Relaxed surfaces of Ga6CuIr3 (P3m1)

Miller indices refer to the conventional cell with roughly a = 4.3 Å, c = 10.1 Å. A slab's termination, or an adsorbate's site, needn't be the most stable one. Unless it was free, the lattice is the bulk crystal's, which may come from another functional.

A (01-11) slab (3 Cu, 18 Ga and 9 Ir atoms), relaxed in r2SCAN with the first 13 atoms held:
30
Lattice="4.1927 0 0 -2.0963 10.8847 0 0 0 24.6129" pbc="T T F"
Ga 2.096 8.861 10.469
Ga 2.096 1.214 10.607
Ga 0 4.91 10.583
Cu 0 2.576 11.409
Ir 2.096 6.307 11.373
Ga 2.096 4 12.189
Ga 0 7.496 12.236
Ga 0 0.1 12.285
Ir 2.096 1.627 13.029
Ir 2.096 8.657 13.109
Ga 0 10.072 13.892
Ga 0 2.426 14.03
Ga 2.096 6.122 14.006
Ga 2.096 3.911 7.555
Ir 0 5.076 8.133
Cu 2.096 1.342 8.155
Ga 0 2.62 8.447
Ga 2.096 6.513 8.645
Ga 0 9.773 8.918
Ir 0 0.382 9.58
Ir 0 7.45 9.697
Cu 2.096 3.786 14.831
Ir 0 7.492 14.794
Ga 0 5.219 15.647
Ga 2.096 1.34 15.661
Ga 2.096 8.47 15.846
Ir 0 9.869 16.346
Ir 0 2.862 16.46
Ga 0 0.293 16.993
Ga 2.096 3.311 17.61

A (01-11) slab (3 Cu, 18 Ga and 9 Ir atoms), relaxed in r2SCAN with the first 13 atoms held:
30
Lattice="4.1927 0 0 -2.0963 10.8847 0 0 0 24.4748" pbc="T T F"
Ga 2.096 8.861 10.469
Ga 2.096 1.214 10.607
Ga 0 4.91 10.583
Cu 0 2.576 11.409
Ir 2.096 6.307 11.373
Ga 2.096 4 12.189
Ga 0 7.496 12.236
Ga 0 0.1 12.285
Ir 2.096 1.627 13.029
Ir 2.096 8.657 13.109
Ga 0 10.072 13.892
Ga 0 2.426 14.03
Ga 2.096 6.122 14.006
Ga 0 0.696 6.908
Ga 2.097 3.889 7.472
Cu 2.096 1.335 7.969
Ir 0 5.099 8.112
Ga 2.096 6.515 8.639
Ga 0.001 2.801 8.86
Ga 0 9.768 8.933
Ir 0 0.388 9.532
Ir 0 7.458 9.692
Ir 0 7.5 14.789
Cu 2.097 3.843 14.977
Ga 0 5.231 15.714
Ga 2.097 1.444 15.822
Ga 2.097 8.471 15.831
Ir 0.001 2.772 16.348
Ir 0.001 9.885 16.361
Ga 0 0.246 16.932

A (10-10) slab (3 Cu, 18 Ga and 9 Ir atoms), relaxed in r2SCAN with the first 12 atoms held:
30
Lattice="4.1927 0 0 0 10.2613 0 0 0 25.2129" pbc="T T F"
Ga 2.096 0.003 10.791
Ga 2.096 5.382 10.791
Cu 0 1.02 12.001
Ga 0 3.496 12.001
Ir 0 6.185 12.001
Ga 0 8.654 12.001
Ga 2.096 2.102 13.212
Ir 2.096 4.549 13.212
Ga 2.096 7.258 13.212
Ir 2.096 9.846 13.212
Ga 0 0.003 14.422
Ga 0 5.382 14.422
Ga 0 6.003 7.2
Ir 2.096 6.173 8.361
Ga 2.096 8.655 8.409
Cu 2.096 0.982 8.514
Ga 2.096 3.509 8.569
Ga 0 2.051 9.408
Ir 0 4.533 9.591
Ir 0 9.797 9.565
Ga 0 7.252 9.667
Cu 2.096 0.979 15.634
Ga 2.096 8.615 15.569
Ga 2.096 3.501 15.697
Ir 2.096 6.155 15.681
Ir 0 4.526 16.69
Ga 0 2.063 16.824
Ga 0 7.186 16.797
Ir 0 9.79 16.85
Ga 2.096 9.868 18.071

A (01-12) slab (4 Cu, 24 Ga and 12 Ir atoms), relaxed in r2SCAN with the first 20 atoms held:
40
Lattice="4.1927 0 0 0 12.571 0 0 0 25.0207" pbc="T T F"
Ga 0 5.65 10.14
Ga 2.096 11.958 10.124
Ir 0 1.059 10.423
Ir 2.096 7.209 10.52
Ga 0 8.588 11.026
Ga 2.096 2.1 11.169
Cu 0 3.629 11.57
Ir 2.096 9.943 11.55
Ga 2.096 5.211 11.933
Ga 0 11.518 11.918
Ga 0 1.485 13.088
Ga 2.096 7.748 13.104
Ir 2.096 3.157 13.387
Ir 0 9.306 13.483
Ga 2.096 10.686 13.99
Ga 0 4.198 14.133
Cu 2.096 5.727 14.534
Ir 0 12.04 14.514
Ga 2.096 1.044 14.882
Ga 0 7.309 14.897
Ga 0 10.016 7.399
Ga 2.096 3.858 7.47
Ir 0 5.175 7.723
Ir 2.096 11.483 7.701
Ga 2.096 6.688 7.775
Ga 0 0.22 7.892
Cu 2.096 1.506 8.54
Ir 0 7.85 8.579
Ga 0 3.028 8.893
Ga 2.096 9.367 9.012
Ga 0 9.88 16.049
Ga 2.096 3.676 16.076
Ir 0 5.266 16.375
Ir 2.096 11.372 16.456
Ga 0 0.027 17.231
Ir 2.096 1.512 17.29
Ga 2.096 6.315 17.296
Cu 0 7.738 17.387
Ga 0 2.937 17.541
Ga 2.096 9.198 17.607

A (0001) slab (2 Cu, 12 Ga and 6 Ir atoms), relaxed in r2SCAN with the first 10 atoms held:
20
Lattice="4.1927 0 0 -2.0963 3.631 0 0 0 33.4464" pbc="T T F"
Ga 0 2.421 12.263
Ir 2.096 1.21 13.316
Ga 0 0 14.149
Ir 0 2.421 14.952
Ga 2.096 1.21 16.025
Ga 0 2.421 17.421
Ir 2.096 1.21 18.613
Ga 0 0 19.032
Cu 0 2.421 20.048
Ga 2.096 1.21 21.13
Ga 0 2.421 7.297
Ir 2.096 1.21 8.349
Ga 0 0 8.651
Cu 0 2.421 9.844
Ga 2.096 1.21 10.851
Ga 0 2.421 22.589
Ir 2.096 1.21 23.549
Ga 0 0 24.467
Ir 0 2.421 25.25
Ga 2.096 1.21 26.219

A (11-20) slab (5 Cu, 30 Ga and 15 Ir atoms), relaxed in r2SCAN:
50
Lattice="7.2619 0 0 0 10.2613 0 0 0 22.7053" pbc="T T F"
Ga 4.842 2.107 7.04
Ga 2.512 8.637 7.011
Ga 0.016 10.212 7.001
Ga 0.001 5.4 7.068
Cu 2.427 0.95 7.193
Ga 4.796 7.253 7.215
Ir 4.846 9.834 7.222
Ga 2.532 3.506 7.251
Ir 4.88 4.593 7.282
Ir 2.399 6.158 7.256
Ga 1.16 2.093 9.212
Ga 6.05 3.509 9.248
Ga 1.212 7.276 9.216
Ga 6.053 8.689 9.213
Ga 3.603 10.236 9.244
Cu 6.041 1.027 9.271
Ir 1.185 4.541 9.266
Ga 3.633 5.416 9.288
Ir 6.082 6.225 9.303
Ir 1.167 9.846 9.284
Cu 2.407 1.031 11.353
Ga 4.83 2.108 11.353
Ga 2.389 3.493 11.353
Ir 4.839 4.548 11.353
Ga 0.01 5.365 11.353
Ir 2.425 6.181 11.353
Ga 4.857 7.291 11.353
Ga 2.383 8.65 11.353
Ir 4.792 9.857 11.353
Ga 7.222 10.241 11.353
Cu 6.041 1.027 13.434
Ir 1.185 4.541 13.44
Ga 3.633 5.416 13.417
Ir 6.082 6.225 13.402
Ir 1.167 9.846 13.422
Ga 1.16 2.093 13.493
Ga 6.05 3.509 13.457
Ga 1.212 7.276 13.489
Ga 6.053 8.689 13.492
Ga 3.603 10.236 13.462
Ir 4.88 4.593 15.423
Ir 2.399 6.158 15.45
Cu 2.427 0.95 15.513
Ga 2.532 3.506 15.454
Ga 4.796 7.253 15.49
Ir 4.846 9.834 15.484
Ga 0.001 5.4 15.637
Ga 4.842 2.107 15.666
Ga 2.512 8.637 15.694
Ga 0.016 10.212 15.704
